Relaxed crystal structures

K2RuCl6 (I4/mmm), relaxed in r2SCAN+rVV10:
{"group": "I4/mmm", "cell": {"a": 6.997, "c": 9.151}, "sites": [["K", "4d", 0, 0.5, 0.25], ["Ru", "2a", 0, 0, 0], ["Cl", "4e", 0, 0, 0.2507], ["Cl", "8h", 0.2374, 0.2374, 0]]}

K2OsI6 (P21/c), relaxed in r2SCAN+rVV10:
{"group": "P2_1/n", "cell": {"a": 7.529, "b": 7.689, "c": 11.587, "beta": 91.65}, "sites": [["K", "4e", 0.964, 0.4377, 0.2508], ["Os", "2a", 0, 0, 0], ["I", "4e", 0.061, -0.0083, 0.2319], ["I", "4e", 0.1932, 0.2933, 0.9834], ["I", "4e", 0.2963, 0.8066, 0.9724]]}

K2OsI6 (I4/mmm), relaxed in r2SCAN+rVV10:
{"group": "I4/mmm", "cell": {"a": 8.492, "c": 9.355}, "sites": [["K", "4d", 0, 0.5, 0.25], ["Os", "2a", 0, 0, 0], ["I", "4e", 0, 0, 0.283], ["I", "8h", 0.226, 0.226, 0]]}

KTl2PdCl5 (P4/mmm), relaxed in r2SCAN+rVV10:
{"group": "P4/mmm", "cell": {"a": 4.844, "c": 10.948}, "sites": [["Pd", "1a", 0, 0, 0], ["Cl", "2f", 0, 0.5, 0], ["Cl", "2g", 0, 0, 0.2265], ["Tl", "2h", 0.5, 0.5, 0.2074], ["K", "1b", 0, 0, 0.5], ["Cl", "1d", 0.5, 0.5, 0.5]]}

KTl2PdBr5 (P4/mmm), relaxed in r2SCAN+rVV10:
{"group": "P4/mmm", "cell": {"a": 5.094, "c": 11.413}, "sites": [["Pd", "1a", 0, 0, 0], ["Br", "2f", 0, 0.5, 0], ["Br", "2g", 0, 0, 0.2271], ["Tl", "2h", 0.5, 0.5, 0.2046], ["K", "1b", 0, 0, 0.5], ["Br", "1d", 0.5, 0.5, 0.5]]}

K3Ba2Pd2Cl11 (I4/mmm), relaxed in r2SCAN+rVV10:
{"group": "I4/mmm", "cell": {"a": 4.824, "c": 40.735}, "sites": [["Cl", "2a", 0, 0, 0], ["K", "2b", 0, 0, 0.5], ["Pd", "4e", 0, 0, 0.0604], ["Cl", "8g", 0, 0.5, 0.0582], ["Cl", "4e", 0, 0, 0.1226], ["K", "4e", 0, 0, 0.3895], ["Cl", "4e", 0, 0, 0.3174], ["Ba", "4e", 0, 0, 0.203], ["Cl", "4d", 0, 0.5, 0.25]]}

KTl2PdCl5 (Imm2), relaxed in r2SCAN+rVV10:
{"group": "Imm2", "cell": {"a": 4.825, "b": 7.112, "c": 14.756}, "sites": [["Pd", "2a", 0, 0, 0], ["Cl", "2b", 0, 0.5, 0.5009], ["Tl", "2a", 0, 0, 0.5006], ["K", "2b", 0, 0.5, 0.7058], ["Tl", "2b", 0, 0.5, 0.2943], ["Cl", "4d", 0, 0.2468, 0.1218], ["Cl", "4d", 0, 0.2516, 0.8784]]}

KTl2PdCl5 (P4/mmm), relaxed in HSE06:
{"group": "P4/mmm", "cell": {"a": 4.924, "c": 11.136}, "sites": [["Pd", "1a", 0, 0, 0], ["Cl", "2f", 0, 0.5, 0], ["Cl", "2g", 0, 0, 0.2247], ["Tl", "2h", 0.5, 0.5, 0.209], ["K", "1b", 0, 0, 0.5], ["Cl", "1d", 0.5, 0.5, 0.5]]}

KTl2PdCl5 (P4/mmm), no spin, relaxed in r2SCAN+rVV10:
{"group": "P4/mmm", "cell": {"a": 4.855, "c": 10.868}, "sites": [["Pd", "1a", 0, 0, 0], ["Cl", "2f", 0, 0.5, 0], ["Cl", "2g", 0, 0, 0.2241], ["Tl", "2h", 0.5, 0.5, 0.2048], ["K", "1b", 0, 0, 0.5], ["Cl", "1d", 0.5, 0.5, 0.5]]}

K2RuBr6 (I4/mmm), relaxed in r2SCAN+rVV10:
{"group": "I4/mmm", "cell": {"a": 7.46, "c": 9.588}, "sites": [["K", "4d", 0, 0.5, 0.25], ["Ru", "2a", 0, 0, 0], ["Br", "4e", 0, 0, 0.255], ["Br", "8h", 0.2377, 0.2377, 0]]}
